Relaxed structures: Immm RbO(011) on R-3m Bi2Te2S(0001)

7 cells of RbO(011) on 8 of Bi2Te2S(0001), with [31-1] along [10-10]; the film is strained by −1.3% and −4.6% in the plane and +2.7% along its normal. The learned potential PET-MAD placed the film on the substrate, for up to three pairs of terminations. DFT then relaxed up to 6 Å on each side of the interface, with the rest of the substrate held and the rest of the film rigid, and the same atoms of each slab alone.

The interface (48 Bi, 56 O, 56 Rb, 24 S and 48 Te atoms), relaxed in r2SCAN+rVV10:
232
Lattice="0 7.3771 0 -17.0368 0 0 0 0 60.48" pbc="T T F"
Te -17.031 0.003 6.698
Te -12.772 0.003 6.698
Te -8.512 0.003 6.698
Te -4.253 0.003 6.698
Te -14.901 3.692 6.698
Te -10.642 3.692 6.698
Te -6.383 3.692 6.698
Te -2.124 3.692 6.698
Bi -14.902 1.235 8.47
Bi -10.643 1.235 8.47
Bi -6.384 1.235 8.47
Bi -2.124 1.235 8.47
Bi -17.032 4.924 8.47
Bi -12.772 4.924 8.47
Bi -8.513 4.924 8.47
Bi -4.254 4.924 8.47
S -17.032 2.462 10.213
S -12.773 2.462 10.213
S -8.514 2.462 10.213
S -4.254 2.462 10.213
S -14.902 6.15 10.213
S -10.643 6.15 10.213
S -6.384 6.15 10.213
S -2.125 6.15 10.213
Bi -12.778 0 11.937
Bi -8.518 0 11.937
Bi -4.259 0 11.937
Bi 0 0 11.937
Bi -14.907 3.689 11.937
Bi -10.648 3.689 11.937
Bi -6.389 3.689 11.937
Bi -2.13 3.689 11.937
Te -14.907 1.23 13.714
Te -10.648 1.23 13.714
Te -6.389 1.23 13.714
Te -2.13 1.23 13.714
Te -12.778 4.918 13.714
Te -8.518 4.918 13.714
Te -4.259 4.918 13.714
Te 0 4.918 13.714
Te -12.778 2.459 16.893
Te -8.518 2.459 16.893
Te -4.259 2.459 16.893
Te 0 2.459 16.893
Te -14.907 6.148 16.893
Te -10.648 6.148 16.893
Te -6.389 6.148 16.893
Te -2.13 6.148 16.893
Bi -12.778 0 18.67
Bi -8.518 0 18.67
Bi -4.259 0 18.67
Bi 0 0 18.67
Bi -14.907 3.689 18.67
Bi -10.648 3.689 18.67
Bi -6.389 3.689 18.67
Bi -2.13 3.689 18.67
S -14.907 1.23 20.4
S -10.648 1.23 20.4
S -6.389 1.23 20.4
S -2.13 1.23 20.4
S -12.778 4.918 20.4
S -8.518 4.918 20.4
S -4.259 4.918 20.4
S 0 4.918 20.4
Bi -12.778 2.459 22.13
Bi -8.518 2.459 22.13
Bi -4.259 2.459 22.13
Bi 0 2.459 22.13
Bi -14.907 6.148 22.13
Bi -10.648 6.148 22.13
Bi -6.389 6.148 22.13
Bi -2.13 6.148 22.13
Te -12.778 0 23.907
Te -8.518 0 23.907
Te -4.259 0 23.907
Te 0 0 23.907
Te -14.907 3.689 23.907
Te -10.648 3.689 23.907
Te -6.389 3.689 23.907
Te -2.13 3.689 23.907
Te -14.907 1.23 27.087
Te -10.648 1.23 27.087
Te -6.389 1.23 27.087
Te -2.13 1.23 27.087
Te -12.778 4.918 27.087
Te -8.518 4.918 27.087
Te -4.259 4.918 27.087
Te 0 4.918 27.087
Bi -12.778 2.459 28.864
Bi -8.518 2.459 28.864
Bi -4.259 2.459 28.864
Bi 0 2.459 28.864
Bi -14.907 6.148 28.864
Bi -10.648 6.148 28.864
Bi -6.389 6.148 28.864
Bi -2.13 6.148 28.864
S -8.523 0.007 30.608
S -4.242 0.008 30.628
S -10.666 3.688 30.618
S -6.379 3.699 30.613
S -2.117 3.689 30.647
S -12.801 7.368 30.635
S -14.922 3.678 30.651
S -0.001 7.37 30.655
Bi -10.659 1.222 32.281
Bi -6.387 1.226 32.274
Bi -2.134 1.236 32.343
Bi -12.793 4.916 32.317
Bi -8.522 4.911 32.265
Bi -4.258 4.921 32.306
Bi -14.923 1.231 32.35
Bi -0.012 4.926 32.361
Te -8.528 2.458 34.042
Te -12.747 2.453 34.102
Te -4.307 2.467 34.097
Te -14.887 6.144 34.145
Te -10.63 6.142 34.06
Te -6.424 6.152 34.057
Te -2.169 6.153 34.139
Te -0.009 2.46 34.158
Rb -9.83 4.097 37.241
Rb -12.29 7.287 37.238
Rb -7.352 0.908 37.254
Rb -2.47 1.969 37.283
Rb -14.712 3.079 37.256
Rb -4.893 5.113 37.269
Rb -0.072 6.218 37.28
O -14.913 0.412 38.072
O -10.022 1.435 38.052
O -5.133 2.469 38.074
O -0.297 3.562 38.084
O -12.474 4.619 38.058
O -7.571 5.632 38.058
O -2.712 6.701 38.086
O -14.073 1.049 39.106
O -9.191 2.067 39.094
O -4.31 3.102 39.123
O -16.5 4.198 39.124
O -11.637 5.254 39.094
O -6.746 6.263 39.105
O -1.886 7.336 39.133
Rb -4.563 0.419 39.741
Rb -16.74 1.509 39.747
Rb -11.869 2.558 39.711
Rb -6.994 3.58 39.721
Rb -14.306 5.731 39.729
Rb -9.43 6.754 39.707
Rb -2.134 4.651 39.752
Rb -1.923 0.087 42.041
Rb -14.091 1.143 42.038
Rb -9.228 2.192 42.032
Rb -4.36 3.245 42.039
Rb -16.525 4.305 42.041
Rb -11.659 5.356 42.034
Rb -6.795 6.406 42.034
O -4.57 0.593 42.642
O -16.739 1.647 42.642
O -11.871 2.701 42.642
O -7.004 3.755 42.642
O -2.136 4.809 42.642
O -14.305 5.862 42.642
O -9.437 6.916 42.642
O -8.657 0.106 43.803
O -3.79 1.16 43.803
O -15.959 2.214 43.803
O -11.091 3.268 43.803
O -6.223 4.322 43.803
O -1.356 5.376 43.803
O -13.525 6.43 43.803
Rb -11.306 0.623 44.394
Rb -6.439 1.676 44.394
Rb -1.571 2.73 44.394
Rb -13.74 3.784 44.394
Rb -8.873 4.838 44.394
Rb -4.005 5.892 44.394
Rb -16.174 6.946 44.394
Rb -8.609 0.162 46.714
Rb -3.741 1.216 46.714
Rb -15.91 2.27 46.714
Rb -11.043 3.324 46.714
Rb -6.175 4.378 46.714
Rb -1.307 5.432 46.714
Rb -13.476 6.486 46.714
O -11.254 0.687 47.303
O -6.387 1.741 47.303
O -1.519 2.795 47.303
O -13.688 3.849 47.303
O -8.821 4.902 47.303
O -3.953 5.956 47.303
O -16.122 7.01 47.303
O -15.342 0.2 48.464
O -10.474 1.254 48.464
O -5.607 2.308 48.464
O -0.739 3.362 48.464
O -12.908 4.416 48.464
O -8.04 5.47 48.464
O -3.173 6.524 48.464
Rb -0.954 0.716 49.055
Rb -13.123 1.77 49.055
Rb -8.256 2.824 49.055
Rb -3.388 3.878 49.055
Rb -15.557 4.932 49.055
Rb -10.69 5.986 49.055
Rb -5.822 7.04 49.055
Rb -15.318 0.272 51.371
Rb -10.45 1.326 51.371
Rb -5.582 2.38 51.371
Rb -0.715 3.434 51.371
Rb -12.884 4.488 51.371
Rb -8.016 5.542 51.371
Rb -3.148 6.595 51.371
O -0.936 0.76 51.984
O -13.105 1.814 51.984
O -8.238 2.868 51.984
O -3.37 3.922 51.984
O -15.539 4.976 51.984
O -10.671 6.03 51.984
O -5.804 7.084 51.984
O -4.992 0.331 53.095
O -0.124 1.384 53.095
O -12.293 2.438 53.095
O -7.426 3.492 53.095
O -2.558 4.546 53.095
O -14.727 5.6 53.095
O -9.86 6.654 53.095
Rb -7.63 0.833 53.741
Rb -2.762 1.887 53.741
Rb -14.931 2.941 53.741
Rb -10.063 3.995 53.741
Rb -5.196 5.049 53.741
Rb -0.328 6.103 53.741
Rb -12.497 7.157 53.741

The strained slab of Immm RbO(011) alone (56 O and 56 Rb atoms), relaxed in r2SCAN+rVV10:
112
Lattice="0 7.3771 0 -17.0368 0 0 0 0 30.24" pbc="T T F"
Rb -7.397 0.928 6.935
Rb -2.53 1.982 6.937
Rb -14.699 3.036 6.935
Rb -9.831 4.09 6.935
Rb -4.963 5.144 6.936
Rb -0.096 6.198 6.936
Rb -12.265 7.252 6.935
O -14.916 0.371 7.595
O -10.048 1.426 7.594
O -5.18 2.479 7.595
O -0.313 3.533 7.595
O -12.482 4.587 7.594
O -7.614 5.641 7.595
O -2.747 6.694 7.596
O -14.073 1.013 8.664
O -9.205 2.067 8.663
O -4.338 3.121 8.665
O -16.506 4.175 8.664
O -11.639 5.229 8.664
O -6.772 6.283 8.664
O -1.904 7.336 8.666
Rb -4.575 0.443 9.32
Rb -16.743 1.497 9.319
Rb -11.875 2.551 9.318
Rb -7.008 3.605 9.319
Rb -2.14 4.658 9.32
Rb -14.309 5.712 9.319
Rb -9.442 6.767 9.319
Rb -1.957 0.113 11.621
Rb -14.126 1.167 11.621
Rb -9.258 2.22 11.62
Rb -4.391 3.274 11.621
Rb -16.56 4.328 11.621
Rb -11.692 5.382 11.621
Rb -6.825 6.436 11.621
O -4.607 0.624 12.212
O -16.776 1.678 12.212
O -11.908 2.732 12.212
O -7.04 3.786 12.212
O -2.173 4.84 12.212
O -14.342 5.894 12.212
O -9.474 6.947 12.212
O -8.694 0.137 13.373
O -3.826 1.191 13.373
O -15.996 2.245 13.373
O -11.128 3.299 13.373
O -6.26 4.353 13.373
O -1.393 5.407 13.373
O -13.562 6.461 13.373
Rb -11.343 0.653 13.964
Rb -6.476 1.707 13.964
Rb -1.608 2.761 13.964
Rb -13.777 3.815 13.964
Rb -8.909 4.869 13.964
Rb -4.042 5.923 13.964
Rb -16.211 6.977 13.964
Rb -8.646 0.193 16.284
Rb -3.778 1.247 16.284
Rb -15.947 2.301 16.284
Rb -11.079 3.355 16.284
Rb -6.212 4.409 16.284
Rb -1.344 5.463 16.284
Rb -13.513 6.517 16.284
O -11.291 0.718 16.873
O -6.424 1.772 16.873
O -1.556 2.826 16.873
O -13.725 3.88 16.873
O -8.857 4.933 16.873
O -3.99 5.987 16.873
O -16.159 7.041 16.873
O -15.379 0.231 18.034
O -10.511 1.285 18.034
O -5.644 2.339 18.034
O -0.776 3.393 18.034
O -12.945 4.447 18.034
O -8.077 5.501 18.034
O -3.21 6.555 18.034
Rb -0.991 0.747 18.625
Rb -13.16 1.801 18.625
Rb -8.293 2.855 18.625
Rb -3.425 3.909 18.625
Rb -15.594 4.963 18.625
Rb -10.726 6.017 18.625
Rb -5.859 7.071 18.625
Rb -15.354 0.303 20.941
Rb -10.487 1.357 20.941
Rb -5.619 2.411 20.941
Rb -0.751 3.465 20.941
Rb -12.921 4.519 20.941
Rb -8.053 5.572 20.941
Rb -3.185 6.626 20.941
O -0.973 0.791 21.554
O -13.142 1.845 21.554
O -8.275 2.899 21.554
O -3.407 3.953 21.554
O -15.576 5.007 21.554
O -10.708 6.061 21.554
O -5.841 7.115 21.554
O -5.029 0.361 22.666
O -0.161 1.415 22.666
O -12.33 2.469 22.666
O -7.463 3.523 22.666
O -2.595 4.577 22.666
O -14.764 5.631 22.666
O -9.896 6.685 22.666
Rb -7.667 0.864 23.311
Rb -2.799 1.918 23.311
Rb -14.968 2.972 23.311
Rb -10.1 4.026 23.311
Rb -5.233 5.08 23.311
Rb -0.365 6.134 23.311
Rb -12.534 7.188 23.311
